Relaxed surfaces of BaZn2O3 (Cmc21)

Miller indices refer to the conventional cell with roughly a = 10.8 Å, b = 6.3 Å, c = 5.5 Å. A slab's termination, or an adsorbate's site, needn't be the most stable one. Unless it was free, the lattice is the bulk crystal's, which may come from another functional.

A (110) slab (4 Ba, 12 O and 8 Zn atoms), relaxed in HSE06+D4 with the first 14 atoms held:
24
Lattice="5.5867 0 0 0 6.0886 0 0 0 24.7137" pbc="T T F"
Ba 1.526 1.13 6.737
O 0.802 4.782 6.651
Zn 4.578 5.009 6.997
O 3.983 0.706 7.286
O 3.479 3.802 7.971
Zn 1.554 4.108 8.323
Zn 4.331 2.158 8.567
O 0.697 2.368 8.825
O 1.383 5.349 9.855
Ba 4.213 5.316 10.103
Zn 1.522 1.205 10.197
O 3.436 1.7 10.288
O 0.642 1.505 11.926
Zn 4.316 2 12.016
Ba 1.42 3.956 12.045
O 4.155 3.954 12.297
O 3.499 0.846 13.404
Zn 1.528 1.014 13.644
Zn 4.347 5.165 13.845
O 0.706 5.409 14.161
O 1.145 2.405 14.986
Zn 1.756 4.192 15.173
Ba 4.298 2.033 15.497
O 3.577 4.432 15.489
